Relaxed surfaces of RhPS (Pbca)

Miller indices refer to the conventional cell with roughly a = 5.7 Å, b = 5.7 Å, c = 11.2 Å. A slab's termination, or an adsorbate's site, needn't be the most stable one. Unless it was free, the lattice is the bulk crystal's, which may come from another functional.

A (001) slab (8 P, 8 Rh and 8 S atoms), relaxed in r2SCAN+rVV10:
24
Lattice="5.6523 0 0 0 5.6585 0 0 0 24.0697" pbc="T T F"
S 5.057 1.189 7.106
S 3.421 4.018 7.106
Rh 2.807 1.832 7.875
Rh 0.019 4.661 7.875
P 0.599 2.434 8.37
P 2.227 5.263 8.37
P 3.444 2.454 9.946
P 5.035 5.284 9.946
Rh 5.61 1.806 10.512
Rh 2.868 4.635 10.512
S 2.185 1.191 11.163
S 0.641 4.021 11.163
S 5.011 1.638 12.906
S 3.467 4.467 12.906
Rh 2.784 1.023 13.558
Rh 0.042 3.853 13.558
P 0.618 0.375 14.124
P 2.208 3.204 14.124
P 3.425 0.395 15.7
P 5.053 3.225 15.7
Rh 5.634 0.997 16.194
Rh 2.845 3.827 16.194
S 2.231 1.641 16.964
S 0.595 4.47 16.964
